Relaxed surfaces of Zr2IrAu3 (Amm2)

Miller indices refer to the conventional cell with roughly a = 5.0 Å, b = 5.0 Å, c = 8.8 Å. A slab's termination, or an adsorbate's site, needn't be the most stable one. Unless it was free, the lattice is the bulk crystal's, which may come from another functional.

A (100) slab (9 Au, 3 Ir and 6 Zr atoms), relaxed in r2SCAN with the first 6 atoms held:
18
Lattice="4.9796 0 0 -2.4898 4.4115 0 0 0 27.4584" pbc="T T F"
Au 2.49 0.589 12.483
Zr 0 2.119 12.483
Ir 2.49 3.4 12.483
Au 0 0.685 14.975
Zr 2.49 2.194 14.975
Au 0 3.632 14.975
Au 2.49 0.604 7.393
Zr 0 2.114 7.476
Ir 2.49 3.411 7.757
Au 0 0.711 10.007
Zr 2.49 2.18 9.994
Au 0 3.618 9.951
Au 2.49 0.601 17.445
Zr 0 2.145 17.504
Ir 2.49 3.407 17.454
Zr 2.49 2.311 19.838
Au 0 0.812 19.981
Au 0 3.747 20.026

A (011) slab (12 Au, 4 Ir and 8 Zr atoms), relaxed in r2SCAN with the first 12 atoms held:
24
Lattice="4.9834 0 0 0 5.0656 0 0 0 31.6741" pbc="T T F"
Au 2.492 4.52 11.837
Zr 0 0.773 12.58
Au 2.492 2.022 13.285
Ir 0 3.499 14.119
Zr 2.492 4.549 14.712
Au 0 0.882 15.501
Au 2.492 2.073 16.173
Zr 0 3.391 16.917
Au 2.492 4.64 17.622
Ir 0 1.051 18.455
Zr 2.492 2.102 19.048
Au 0 3.5 19.838
Au 2.492 1.89 7.608
Zr 0 3.203 8.391
Au 2.492 4.476 8.882
Ir 0 0.892 9.721
Zr 2.492 1.931 10.348
Au 0 3.333 11.18
Au 2.492 4.66 20.589
Zr 0 0.955 21.225
Au 2.492 2.148 22.128
Ir 0 3.723 22.653
Zr 2.492 4.663 23.394
Au 0 1.199 23.951

A (001) slab (12 Au, 4 Ir and 8 Zr atoms), relaxed in r2SCAN with the first 12 atoms held:
24
Lattice="4.9796 0 0 0 4.9834 0 0 0 31.2781" pbc="T T F"
Au 2.49 2.492 11.911
Ir 0 0 12.143
Zr 0 2.492 13.35
Zr 2.49 0 13.425
Au 2.49 2.492 14.859
Au 0 0 14.955
Au 0 2.492 16.323
Ir 2.49 0 16.555
Zr 0 0 17.836
Zr 2.49 2.492 17.761
Au 0 2.492 19.271
Au 2.49 0 19.367
Au 0 2.492 7.444
Ir 2.49 0 7.828
Zr 2.49 2.492 8.915
Zr 0 0 8.998
Au 0 2.492 10.439
Au 2.49 0 10.593
Au 2.49 2.492 20.726
Ir 0 0 20.959
Zr 2.49 0 22.214
Zr 0 2.492 22.194
Au 2.49 2.492 23.719
Au 0 0 23.822
